Relaxed structures from a DFT study of these cases:
- a 2-atom Pt cluster on bare α-Al2O3(0001)
- a single Pt adatom on bare α-Al2O3(0001)
- a 3-atom Pt cluster on bare α-Al2O3(0001)
- a 4-atom Pt cluster on bare α-Al2O3(0001)
- a 5-atom Pt cluster on bare α-Al2O3(0001)
- a 6-atom Pt cluster on bare α-Al2O3(0001)

They can include metastable forms and reference structures, such as a clean host or a free molecule. Learned potentials proposed many of the starting structures, and made any amorphous part.

A slab (Al56O84Pt), relaxed in r2SCAN+rVV10 with the first 35 atoms held:
141
Lattice="12.5758 0 0 -6.2879 10.891 0 0 0 25.3" pbc="T T F"
Al 0.001 0 2
Al 8.085 1.556 2
Al 3.594 3.112 2
Al -0.897 4.668 2
Al 7.187 6.224 2
Al 2.696 7.78 2
Al -1.796 9.336 2
O 11.002 0.59 2.137
O 1.299 1.069 2.137
O 3.871 1.453 2.137
O 6.511 2.146 2.137
O 9.383 2.625 2.137
O -0.621 3.009 2.137
O 2.019 3.702 2.137
O 4.892 4.181 2.137
O 7.464 4.565 2.137
O -2.472 5.258 2.137
O 0.401 5.737 2.137
O 2.972 6.121 2.137
O 5.612 6.814 2.137
O -4.091 7.293 2.137
O -1.519 7.677 2.137
O 1.121 8.369 2.137
O 3.994 8.848 2.137
O 6.565 9.233 2.137
O -3.37 9.925 2.137
O -0.498 10.404 2.137
O 2.074 10.789 2.137
Al 5.39 1.038 3.002
Al 0.899 2.593 3.002
Al 8.984 4.149 3.002
Al 4.492 5.705 3.002
Al 0.001 7.261 3.002
Al -4.49 8.817 3.002
Al 3.594 10.373 3.002
Al 2.697 0.518 3.285
Al 10.78 2.074 3.283
Al 6.289 3.629 3.283
Al 1.796 5.187 3.284
Al -2.693 6.743 3.283
Al 5.39 8.299 3.284
Al 0.898 9.855 3.285
O 4.274 0.065 4.283
O 6.791 0.562 4.281
O 9.593 0.934 4.281
O -0.215 1.617 4.282
O 2.298 2.115 4.28
O 5.103 2.491 4.28
O 7.872 3.177 4.278
O 10.387 3.673 4.28
O 0.611 4.044 4.281
O 3.381 4.729 4.284
O 5.893 5.229 4.284
O 8.698 5.603 4.279
O -1.112 6.283 4.281
O 1.404 6.782 4.283
O 4.204 7.156 4.283
O 6.971 7.842 4.282
O -3.089 8.341 4.282
O -0.287 8.707 4.276
O 2.48 9.397 4.282
O 4.994 9.896 4.282
O -4.78 10.268 4.282
Al -0.001 0 5.179
Al 8.083 1.559 5.175
Al 3.594 3.105 5.163
Al -0.896 4.667 5.177
Al 7.191 6.228 5.172
Al 2.694 7.781 5.177
Al -1.792 9.336 5.174
Al 5.39 1.03 5.612
Al 0.895 2.589 5.585
Al 8.992 4.148 5.579
Al 4.492 5.706 5.579
Al -0.001 7.26 5.583
Al -4.489 8.822 5.585
Al 3.589 10.375 5.584
O 8.365 0.106 6.476
O 11.171 0.477 6.48
O 1.115 0.975 6.482
O 3.88 1.677 6.482
O 6.685 2.047 6.464
O 9.195 2.534 6.476
O -0.613 3.215 6.479
O 2.19 3.593 6.47
O 4.713 4.08 6.486
O 7.479 4.781 6.465
O -2.299 5.144 6.479
O 0.215 5.642 6.48
O 2.988 6.323 6.484
O 5.781 6.699 6.484
O 8.298 7.201 6.479
O -1.509 7.876 6.479
O 1.292 8.253 6.48
O 3.805 8.756 6.478
O 6.575 9.44 6.481
O -3.199 9.814 6.48
O -0.685 10.287 6.455
Al 6.317 3.641 7.42
Al 2.714 0.517 7.491
Al 10.767 2.073 7.475
Al 1.791 5.187 7.474
Al -2.693 6.743 7.476
Al 5.387 8.305 7.478
Al 0.882 9.862 7.473
Al 3.564 3.104 7.73
Al 0.003 0.004 7.759
Al 8.052 1.547 7.761
Al -0.901 4.663 7.758
Al 7.187 6.23 7.757
Al 2.689 7.786 7.759
Al -1.792 9.344 7.751
O 6.93 0.441 8.601
O 9.586 1.144 8.621
O -0.408 1.524 8.627
O 2.469 2.005 8.621
O 5.114 2.661 8.625
O 7.673 3.089 8.602
O -2.022 3.557 8.626
O 0.622 4.247 8.622
O 3.198 4.624 8.615
O 6.06 5.101 8.606
O 8.702 5.804 8.622
O -1.299 6.186 8.626
O 1.575 6.668 8.624
O 4.211 7.37 8.624
O 6.785 7.749 8.627
O -2.915 8.227 8.619
O -0.281 8.917 8.63
O 2.288 9.308 8.622
O 5.163 9.788 8.622
O -4.767 10.477 8.628
O -2.18 10.86 8.615
Al 4.486 5.709 8.725
Al 0.893 2.588 8.778
Al 8.98 4.145 8.765
Al -0.002 7.258 8.756
Al -4.489 8.818 8.761
Al 3.586 10.378 8.759
Al 5.397 0.944 9.162
Pt 5.209 2.778 10.606

A slab (Al56O84Pt), relaxed in PBEsol with the first 35 atoms held:
141
Lattice="12.5758 0 0 -6.2879 10.891 0 0 0 25.3" pbc="T T F"
Al 0.001 0 2
Al 8.085 1.556 2
Al 3.594 3.112 2
Al -0.897 4.668 2
Al 7.187 6.224 2
Al 2.696 7.78 2
Al -1.796 9.336 2
O 11.002 0.59 2.137
O 1.299 1.069 2.137
O 3.871 1.453 2.137
O 6.511 2.146 2.137
O 9.383 2.625 2.137
O -0.621 3.009 2.137
O 2.019 3.702 2.137
O 4.892 4.181 2.137
O 7.464 4.565 2.137
O -2.472 5.258 2.137
O 0.401 5.737 2.137
O 2.972 6.121 2.137
O 5.612 6.814 2.137
O -4.091 7.293 2.137
O -1.519 7.677 2.137
O 1.121 8.369 2.137
O 3.994 8.848 2.137
O 6.565 9.233 2.137
O -3.37 9.925 2.137
O -0.498 10.404 2.137
O 2.074 10.789 2.137
Al 5.39 1.038 3.002
Al 0.899 2.593 3.002
Al 8.984 4.149 3.002
Al 4.492 5.705 3.002
Al 0.001 7.261 3.002
Al -4.49 8.817 3.002
Al 3.594 10.373 3.002
Al 2.697 0.518 3.296
Al 10.78 2.074 3.295
Al 6.289 3.629 3.295
Al 1.797 5.187 3.295
Al -2.693 6.743 3.295
Al 5.39 8.299 3.296
Al 0.898 9.856 3.297
O 4.272 0.067 4.293
O 6.79 0.56 4.291
O 9.595 0.935 4.291
O -0.217 1.619 4.292
O 2.297 2.113 4.289
O 5.105 2.491 4.29
O 7.871 3.179 4.287
O 10.386 3.671 4.29
O 0.613 4.045 4.291
O 3.38 4.73 4.293
O 5.893 5.227 4.293
O 8.7 5.604 4.289
O -1.113 6.285 4.29
O 1.404 6.78 4.293
O 4.205 7.157 4.293
O 6.97 7.844 4.291
O -3.089 8.339 4.292
O -0.284 8.707 4.285
O 2.478 9.398 4.291
O 4.994 9.894 4.292
O -4.778 10.269 4.291
Al -0.001 0 5.192
Al 8.082 1.56 5.188
Al 3.594 3.104 5.176
Al -0.896 4.667 5.19
Al 7.191 6.228 5.185
Al 2.694 7.781 5.191
Al -1.791 9.337 5.187
Al 5.39 1.03 5.628
Al 0.895 2.589 5.599
Al 8.991 4.148 5.591
Al 4.492 5.705 5.593
Al -0.001 7.26 5.595
Al -4.488 8.822 5.598
Al 3.588 10.375 5.597
O 8.366 0.105 6.496
O 11.169 0.476 6.499
O 1.115 0.977 6.502
O 3.88 1.677 6.501
O 6.686 2.048 6.482
O 9.195 2.535 6.496
O -0.612 3.214 6.498
O 2.188 3.593 6.489
O 4.713 4.08 6.506
O 7.481 4.78 6.484
O -2.3 5.143 6.498
O 0.215 5.644 6.499
O 2.989 6.322 6.503
O 5.781 6.699 6.502
O 8.299 7.203 6.498
O -1.507 7.875 6.499
O 1.29 8.252 6.5
O 3.806 8.757 6.498
O 6.577 9.438 6.5
O -3.2 9.815 6.5
O -0.684 10.285 6.472
Al 6.317 3.639 7.448
Al 2.715 0.518 7.518
Al 10.767 2.073 7.502
Al 1.791 5.187 7.501
Al -2.692 6.744 7.503
Al 5.387 8.304 7.505
Al 0.88 9.863 7.5
Al 0.003 0.003 7.785
Al 8.05 1.547 7.787
Al 3.564 3.103 7.757
Al -0.901 4.663 7.784
Al 7.187 6.23 7.782
Al 2.689 7.785 7.786
Al -1.791 9.346 7.777
O 6.935 0.437 8.637
O 7.665 3.086 8.637
O 3.188 4.621 8.648
O 6.068 5.096 8.638
O 9.586 1.154 8.655
O -0.418 1.519 8.661
O 2.475 1.999 8.656
O 5.115 2.666 8.658
O -2.013 3.551 8.661
O 0.623 4.257 8.656
Al 4.486 5.707 8.72
O 8.704 5.814 8.655
O -1.308 6.182 8.659
O 1.582 6.662 8.657
Al -0.003 7.258 8.743
O 4.213 7.377 8.658
O 6.777 7.745 8.66
O -2.906 8.222 8.652
Al -4.488 8.819 8.749
O -0.28 8.927 8.666
O 2.279 9.305 8.655
O 5.17 9.782 8.655
Al 3.586 10.378 8.747
O -4.765 10.487 8.662
O -2.186 10.857 8.651
Al 0.89 2.588 8.769
Al 8.982 4.146 8.755
Al 5.397 0.943 9.205
Pt 5.204 2.783 10.635

A slab (Al56O84Pt), relaxed in rev-vdW-DF2 with the first 35 atoms held:
141
Lattice="12.5758 0 0 -6.2879 10.891 0 0 0 25.3" pbc="T T F"
Al 0.001 0 2
Al 8.085 1.556 2
Al 3.594 3.112 2
Al -0.897 4.668 2
Al 7.187 6.224 2
Al 2.696 7.78 2
Al -1.796 9.336 2
O 11.002 0.59 2.137
O 1.299 1.069 2.137
O 3.871 1.453 2.137
O 6.511 2.146 2.137
O 9.383 2.625 2.137
O -0.621 3.009 2.137
O 2.019 3.702 2.137
O 4.892 4.181 2.137
O 7.464 4.565 2.137
O -2.472 5.258 2.137
O 0.401 5.737 2.137
O 2.972 6.121 2.137
O 5.612 6.814 2.137
O -4.091 7.293 2.137
O -1.519 7.677 2.137
O 1.121 8.369 2.137
O 3.994 8.848 2.137
O 6.565 9.233 2.137
O -3.37 9.925 2.137
O -0.498 10.404 2.137
O 2.074 10.789 2.137
Al 5.39 1.038 3.002
Al 0.899 2.593 3.002
Al 8.984 4.149 3.002
Al 4.492 5.705 3.002
Al 0.001 7.261 3.002
Al -4.49 8.817 3.002
Al 3.594 10.373 3.002
Al 2.696 0.517 3.304
Al 10.78 2.074 3.303
Al 6.289 3.629 3.302
Al 1.796 5.187 3.303
Al -2.693 6.743 3.302
Al 5.39 8.299 3.303
Al 0.898 9.855 3.304
O 4.272 0.066 4.302
O 6.791 0.559 4.3
O 9.596 0.935 4.3
O -0.217 1.618 4.301
O 2.299 2.112 4.299
O 5.104 2.492 4.299
O 7.87 3.178 4.297
O 10.387 3.671 4.299
O 0.613 4.045 4.301
O 3.379 4.73 4.303
O 5.893 5.227 4.303
O 8.7 5.605 4.298
O -1.114 6.285 4.3
O 1.404 6.78 4.302
O 4.205 7.158 4.302
O 6.969 7.844 4.301
O -3.089 8.338 4.301
O -0.285 8.709 4.295
O 2.478 9.398 4.3
O 4.995 9.894 4.301
O -4.778 10.27 4.301
Al -0.001 0 5.202
Al 8.084 1.559 5.198
Al 3.594 3.105 5.187
Al -0.896 4.667 5.2
Al 7.191 6.228 5.196
Al 2.694 7.781 5.201
Al -1.792 9.336 5.197
Al 5.39 1.03 5.641
Al 0.895 2.589 5.618
Al 8.991 4.148 5.611
Al 4.492 5.706 5.613
Al -0.001 7.261 5.615
Al -4.489 8.822 5.617
Al 3.589 10.375 5.616
O 8.363 0.105 6.513
O 11.172 0.481 6.517
O 1.118 0.973 6.52
O 3.88 1.675 6.522
O 6.683 2.049 6.503
O 9.197 2.531 6.512
O -0.616 3.214 6.516
O 2.191 3.596 6.507
O 4.715 4.077 6.524
O 7.477 4.78 6.501
O -2.299 5.147 6.516
O 0.218 5.64 6.517
O 2.984 6.323 6.52
O 5.783 6.704 6.519
O 8.301 7.199 6.516
O -1.512 7.876 6.516
O 1.292 8.256 6.518
O 3.808 8.754 6.516
O 6.572 9.438 6.518
O -3.199 9.818 6.517
O -0.682 10.286 6.492
Al 2.713 0.517 7.534
Al 10.767 2.073 7.518
Al 6.316 3.642 7.465
Al 1.791 5.188 7.516
Al -2.693 6.743 7.518
Al 5.387 8.304 7.52
Al 0.882 9.862 7.516
Al 0.003 0.004 7.804
Al 8.053 1.547 7.806
Al 3.564 3.105 7.777
Al -0.901 4.663 7.803
Al 7.187 6.23 7.801
Al 2.689 7.786 7.804
Al -1.793 9.344 7.797
O 6.934 0.439 8.661
O 9.585 1.149 8.684
O -0.413 1.521 8.69
O 2.472 2.002 8.683
O 5.113 2.662 8.696
O 7.669 3.087 8.662
O -2.017 3.555 8.689
O 0.622 4.253 8.685
O 3.193 4.623 8.675
O 6.063 5.1 8.666
O 8.701 5.81 8.684
O -1.304 6.184 8.688
O 1.579 6.666 8.686
O 4.211 7.374 8.688
O 6.78 7.746 8.689
O -2.911 8.224 8.681
O -0.281 8.923 8.693
O 2.284 9.305 8.685
O 5.167 9.786 8.684
O -4.768 10.482 8.692
O -2.184 10.857 8.675
Al 8.979 4.146 8.85
Al 4.486 5.709 8.82
Al -0.002 7.258 8.841
Al -4.489 8.818 8.846
Al 3.586 10.378 8.844
Al 0.892 2.589 8.862
Al 5.398 0.938 9.236
Pt 5.203 2.781 10.697

A slab (Al56O84Pt2, net moment 2 μB), relaxed in r2SCAN+rVV10 with the first 35 atoms held:
142
Lattice="12.5758 0 0 -6.2879 10.891 0 0 0 25.3" pbc="T T F"
Al 0.001 0 2
Al 8.085 1.556 2
Al 3.594 3.112 2
Al -0.897 4.668 2
Al 7.187 6.224 2
Al 2.696 7.78 2
Al -1.796 9.336 2
O 11.002 0.59 2.137
O 1.299 1.069 2.137
O 3.871 1.453 2.137
O 6.511 2.146 2.137
O 9.383 2.625 2.137
O -0.621 3.009 2.137
O 2.019 3.702 2.137
O 4.892 4.181 2.137
O 7.464 4.565 2.137
O -2.472 5.258 2.137
O 0.401 5.737 2.137
O 2.972 6.121 2.137
O 5.612 6.814 2.137
O -4.091 7.293 2.137
O -1.519 7.677 2.137
O 1.121 8.369 2.137
O 3.994 8.848 2.137
O 6.565 9.233 2.137
O -3.37 9.925 2.137
O -0.498 10.404 2.137
O 2.074 10.789 2.137
Al 5.39 1.038 3.002
Al 0.899 2.593 3.002
Al 8.984 4.149 3.002
Al 4.492 5.705 3.002
Al 0.001 7.261 3.002
Al -4.49 8.817 3.002
Al 3.594 10.373 3.002
Al 2.698 0.521 3.285
Al 10.778 2.076 3.286
Al 6.287 3.631 3.286
Al 1.799 5.185 3.285
Al -2.693 6.742 3.284
Al 5.389 8.297 3.279
Al 0.899 9.855 3.283
O 4.275 0.059 4.284
O 6.79 0.561 4.282
O 9.596 0.937 4.288
O -0.217 1.622 4.284
O 2.299 2.117 4.286
O 5.102 2.483 4.277
O 7.871 3.174 4.289
O 10.384 3.672 4.288
O 0.609 4.045 4.286
O 3.376 4.727 4.282
O 5.895 5.222 4.274
O 8.698 5.603 4.286
O -1.115 6.285 4.285
O 1.396 6.782 4.274
O 4.206 7.156 4.27
O 6.979 7.846 4.278
O -3.087 8.341 4.284
O -0.288 8.713 4.281
O 2.478 9.401 4.274
O 4.998 9.901 4.28
O -4.776 10.272 4.282
Al 2.694 7.775 5.148
Al 0.001 0.011 5.162
Al 8.078 1.556 5.183
Al 3.599 3.109 5.183
Al -0.898 4.669 5.183
Al 7.185 6.218 5.166
Al -1.789 9.336 5.177
Al 5.39 1.043 5.588
Al 0.903 2.604 5.591
Al 8.98 4.145 5.594
Al 4.483 5.685 5.608
Al 0 7.256 5.588
Al -4.477 8.817 5.572
Al 3.584 10.386 5.592
O 5.81 6.702 6.418
O 3.812 8.751 6.435
O 8.363 0.113 6.471
O 11.183 0.466 6.498
O 1.114 0.978 6.48
O 3.883 1.656 6.484
O 6.679 2.034 6.492
O 9.201 2.525 6.495
O -0.61 3.211 6.493
O 2.193 3.594 6.488
O 4.707 4.062 6.456
O 7.471 4.774 6.487
O -2.304 5.144 6.488
O 0.217 5.643 6.487
O 2.973 6.345 6.455
O 8.293 7.216 6.499
O -1.51 7.884 6.478
O 1.295 8.263 6.463
O 6.574 9.448 6.463
O -3.204 9.81 6.491
O -0.683 10.311 6.48
Al 5.389 8.271 7.29
Al 2.705 0.535 7.477
Al 10.774 2.067 7.497
Al 6.263 3.652 7.5
Al 1.829 5.193 7.499
Al -2.698 6.739 7.482
Al 0.906 9.857 7.464
Al 0.006 0.019 7.743
Al 2.689 7.772 7.714
Al 8.084 1.556 7.767
Al 3.604 3.15 7.773
Al -0.891 4.667 7.765
Al 7.146 6.204 7.762
Al -1.784 9.333 7.759
O 4.265 7.318 8.507
O 6.968 0.441 8.631
O -0.397 1.519 8.641
O 2.478 2.014 8.623
O 5.111 2.697 8.642
O 7.682 3.086 8.632
O -2.026 3.56 8.632
O 0.628 4.258 8.637
O 3.229 4.675 8.618
O 6.003 5.142 8.609
O 8.682 5.821 8.63
O -1.297 6.191 8.63
O 1.59 6.684 8.624
O 6.762 7.792 8.588
O -2.9 8.223 8.634
O -0.264 8.915 8.618
O 2.309 9.293 8.588
O 5.143 9.768 8.627
O -4.781 10.478 8.619
O -2.196 10.856 8.625
O 9.603 1.111 8.65
Al -4.466 8.825 8.713
Al 5.391 1.037 8.755
Al 0.903 2.599 8.77
Al 8.975 4.161 8.773
Al 0.008 7.256 8.777
Al 3.554 10.359 8.99
Al 4.48 5.685 9.266
Pt 5.016 8.341 10.268
Pt 4.414 6.434 11.587

A slab (Al56O84Pt2, net moment 2 μB), relaxed in r2SCAN+rVV10 with the first 35 atoms held:
142
Lattice="12.5758 0 0 -6.2879 10.891 0 0 0 25.3" pbc="T T F"
Al 0.001 0 2
Al 8.085 1.556 2
Al 3.594 3.112 2
Al -0.897 4.668 2
Al 7.187 6.224 2
Al 2.696 7.78 2
Al -1.796 9.336 2
O 11.002 0.59 2.137
O 1.299 1.069 2.137
O 3.871 1.453 2.137
O 6.511 2.146 2.137
O 9.383 2.625 2.137
O -0.621 3.009 2.137
O 2.019 3.702 2.137
O 4.892 4.181 2.137
O 7.464 4.565 2.137
O -2.472 5.258 2.137
O 0.401 5.737 2.137
O 2.972 6.121 2.137
O 5.612 6.814 2.137
O -4.091 7.293 2.137
O -1.519 7.677 2.137
O 1.121 8.369 2.137
O 3.994 8.848 2.137
O 6.565 9.233 2.137
O -3.37 9.925 2.137
O -0.498 10.404 2.137
O 2.074 10.789 2.137
Al 5.39 1.038 3.002
Al 0.899 2.593 3.002
Al 8.984 4.149 3.002
Al 4.492 5.705 3.002
Al 0.001 7.261 3.002
Al -4.49 8.817 3.002
Al 3.594 10.373 3.002
Al 2.696 0.518 3.284
Al 10.778 2.075 3.285
Al 6.29 3.625 3.284
Al 1.793 5.186 3.284
Al -2.691 6.743 3.286
Al 5.392 8.302 3.278
Al 0.899 9.858 3.286
O 4.279 0.066 4.282
O 6.784 0.569 4.277
O 9.592 0.938 4.281
O -0.214 1.623 4.273
O 2.298 2.115 4.277
O 5.096 2.503 4.293
O 7.871 3.175 4.283
O 10.387 3.674 4.285
O 0.612 4.048 4.282
O 3.38 4.726 4.287
O 5.895 5.227 4.28
O 8.704 5.6 4.279
O -1.106 6.286 4.288
O 1.415 6.778 4.298
O 4.198 7.147 4.279
O 6.971 7.83 4.284
O -3.087 8.336 4.288
O -0.284 8.71 4.29
O 2.472 9.404 4.27
O 4.993 9.894 4.267
O -4.775 10.266 4.272
Al 12.574 0.002 5.148
Al 8.078 1.557 5.184
Al 3.574 3.099 5.188
Al -0.894 4.666 5.185
Al 7.208 6.211 5.169
Al 2.691 7.805 5.172
Al -1.791 9.343 5.184
Al 4.491 5.694 5.521
Al 5.396 1.039 5.593
Al 0.889 2.591 5.592
Al 8.996 4.138 5.594
Al 0.001 7.261 5.6
Al -4.475 8.816 5.596
Al 3.581 10.398 5.61
O 3.795 8.738 6.412
O 6.568 9.438 6.428
O 8.348 0.117 6.455
O 11.196 0.48 6.453
O 1.119 0.966 6.461
O 3.881 1.671 6.482
O 6.681 2.039 6.485
O 9.204 2.525 6.487
O -0.614 3.214 6.486
O 2.189 3.58 6.475
O 4.708 4.141 6.529
O 7.486 4.771 6.471
O -2.298 5.149 6.491
O 0.224 5.642 6.492
O 5.768 6.687 6.475
O 8.283 7.192 6.494
O -1.515 7.883 6.496
O 1.311 8.248 6.487
O -3.184 9.816 6.467
O -0.678 10.312 6.49
O 3.056 6.295 6.556
Al 5.363 8.324 7.297
Al 2.69 0.506 7.466
Al 10.769 2.042 7.5
Al 6.311 3.613 7.501
Al 1.784 5.173 7.513
Al -2.699 6.752 7.5
Al 0.929 9.866 7.503
Al -0.002 0.009 7.715
Al 8.115 1.525 7.775
Al 3.574 3.091 7.788
Al -0.908 4.662 7.766
Al 7.207 6.202 7.757
Al 2.702 7.835 7.792
Al -1.801 9.334 7.768
Al 4.47 5.673 8.301
O 5.104 9.77 8.505
O 6.967 0.448 8.642
O 9.622 1.089 8.618
O -0.397 1.504 8.625
O 2.452 1.983 8.629
O 5.111 2.685 8.623
O 7.699 3.065 8.634
O -2.017 3.549 8.639
O 0.606 4.244 8.643
O 3.173 4.619 8.622
O 6.063 5.124 8.586
O 8.707 5.804 8.647
O -1.296 6.198 8.635
O 1.589 6.689 8.631
O 4.279 7.369 8.572
O 6.793 7.776 8.606
O -0.272 8.919 8.631
O 2.348 9.357 8.617
O -4.784 10.463 8.584
O -2.205 10.858 8.631
O -2.95 8.245 8.65
Al 5.39 1.029 8.776
Al 0.885 2.585 8.808
Al 8.988 4.14 8.798
Al 0.01 7.262 8.792
Al -4.493 8.856 9.017
Al 3.588 10.396 9.281
Pt 5.604 8.564 10.251
Pt 4.275 10.05 11.587

A slab (Al56O84Pt2, net moment 2 μB), relaxed in r2SCAN+rVV10 with the first 35 atoms held:
142
Lattice="12.5758 0 0 -6.2879 10.891 0 0 0 25.3" pbc="T T F"
Al 0.001 0 2
Al 8.085 1.556 2
Al 3.594 3.112 2
Al -0.897 4.668 2
Al 7.187 6.224 2
Al 2.696 7.78 2
Al -1.796 9.336 2
O 11.002 0.59 2.137
O 1.299 1.069 2.137
O 3.871 1.453 2.137
O 6.511 2.146 2.137
O 9.383 2.625 2.137
O -0.621 3.009 2.137
O 2.019 3.702 2.137
O 4.892 4.181 2.137
O 7.464 4.565 2.137
O -2.472 5.258 2.137
O 0.401 5.737 2.137
O 2.972 6.121 2.137
O 5.612 6.814 2.137
O -4.091 7.293 2.137
O -1.519 7.677 2.137
O 1.121 8.369 2.137
O 3.994 8.848 2.137
O 6.565 9.233 2.137
O -3.37 9.925 2.137
O -0.498 10.404 2.137
O 2.074 10.789 2.137
Al 5.39 1.038 3.002
Al 0.899 2.593 3.002
Al 8.984 4.149 3.002
Al 4.492 5.705 3.002
Al 0.001 7.261 3.002
Al -4.49 8.817 3.002
Al 3.594 10.373 3.002
Al 2.695 0.52 3.279
Al 10.781 2.076 3.282
Al 6.29 3.631 3.281
Al 1.796 5.186 3.282
Al -2.694 6.741 3.283
Al 5.39 8.298 3.282
Al 0.9 9.853 3.282
O 4.279 0.059 4.282
O 6.791 0.561 4.283
O 9.594 0.932 4.28
O -0.216 1.62 4.275
O 2.301 2.117 4.275
O 5.104 2.49 4.277
O 7.869 3.174 4.281
O 10.38 3.676 4.277
O 0.612 4.048 4.281
O 3.38 4.734 4.276
O 5.893 5.23 4.281
O 8.694 5.602 4.281
O -1.111 6.287 4.285
O 1.401 6.785 4.284
O 4.204 7.158 4.283
O 6.972 7.841 4.283
O -3.089 8.338 4.282
O -0.285 8.713 4.284
O 2.481 9.397 4.283
O 4.997 9.894 4.282
O -4.778 10.262 4.277
Al 0.001 0.003 5.166
Al 8.089 1.558 5.177
Al 3.59 3.118 5.157
Al -0.901 4.664 5.179
Al 7.185 6.221 5.178
Al 2.696 7.779 5.18
Al -1.791 9.33 5.174
Al 5.399 1.039 5.576
Al 0.892 2.602 5.603
Al 8.985 4.152 5.584
Al 4.491 5.71 5.585
Al 0.003 7.255 5.588
Al -4.496 8.808 5.577
Al 3.594 10.373 5.585
O 1.114 0.956 6.439
O 8.37 0.105 6.477
O 11.178 0.479 6.468
O 3.88 1.661 6.456
O 6.683 2.034 6.479
O 9.198 2.533 6.477
O -0.626 3.23 6.458
O 2.208 3.591 6.465
O 4.711 4.087 6.469
O 7.473 4.774 6.478
O -2.302 5.149 6.48
O 0.219 5.639 6.488
O 2.982 6.325 6.484
O 5.788 6.705 6.478
O 8.301 7.2 6.481
O -1.508 7.888 6.481
O 1.293 8.257 6.483
O 3.811 8.754 6.48
O 6.589 9.441 6.493
O -3.197 9.81 6.47
O -0.69 10.318 6.491
Al 2.69 0.516 7.366
Al 10.79 2.086 7.47
Al 6.289 3.633 7.472
Al 1.789 5.168 7.491
Al -2.693 6.739 7.478
Al 5.39 8.304 7.48
Al 0.904 9.854 7.481
Al -0.003 0.03 7.747
Al 3.593 3.129 7.724
Al 8.091 1.558 7.757
Al -0.887 4.655 7.763
Al 7.183 6.226 7.759
Al 2.695 7.774 7.761
Al -1.796 9.339 7.763
O 2.425 1.994 8.535
O 6.968 0.449 8.626
O 9.61 1.141 8.618
O -0.389 1.556 8.584
O 5.095 2.695 8.61
O 7.681 3.082 8.622
O -2.022 3.563 8.628
O 0.624 4.221 8.637
O 3.193 4.625 8.628
O 6.06 5.116 8.62
O 8.703 5.812 8.626
O -1.296 6.191 8.622
O 1.574 6.666 8.629
O 4.216 7.363 8.629
O 6.784 7.752 8.629
O -2.922 8.239 8.623
O -0.279 8.923 8.631
O 2.302 9.305 8.624
O 5.18 9.796 8.622
O -4.749 10.502 8.626
O -2.219 10.886 8.626
Al 5.397 1.044 8.768
Al 8.979 4.152 8.77
Al 4.485 5.703 8.786
Al 0 7.261 8.773
Al -4.499 8.823 8.768
Al 3.601 10.376 8.78
Al 0.856 2.599 9.112
Pt 2.279 1.206 10.535
Pt 1.789 1.473 12.781
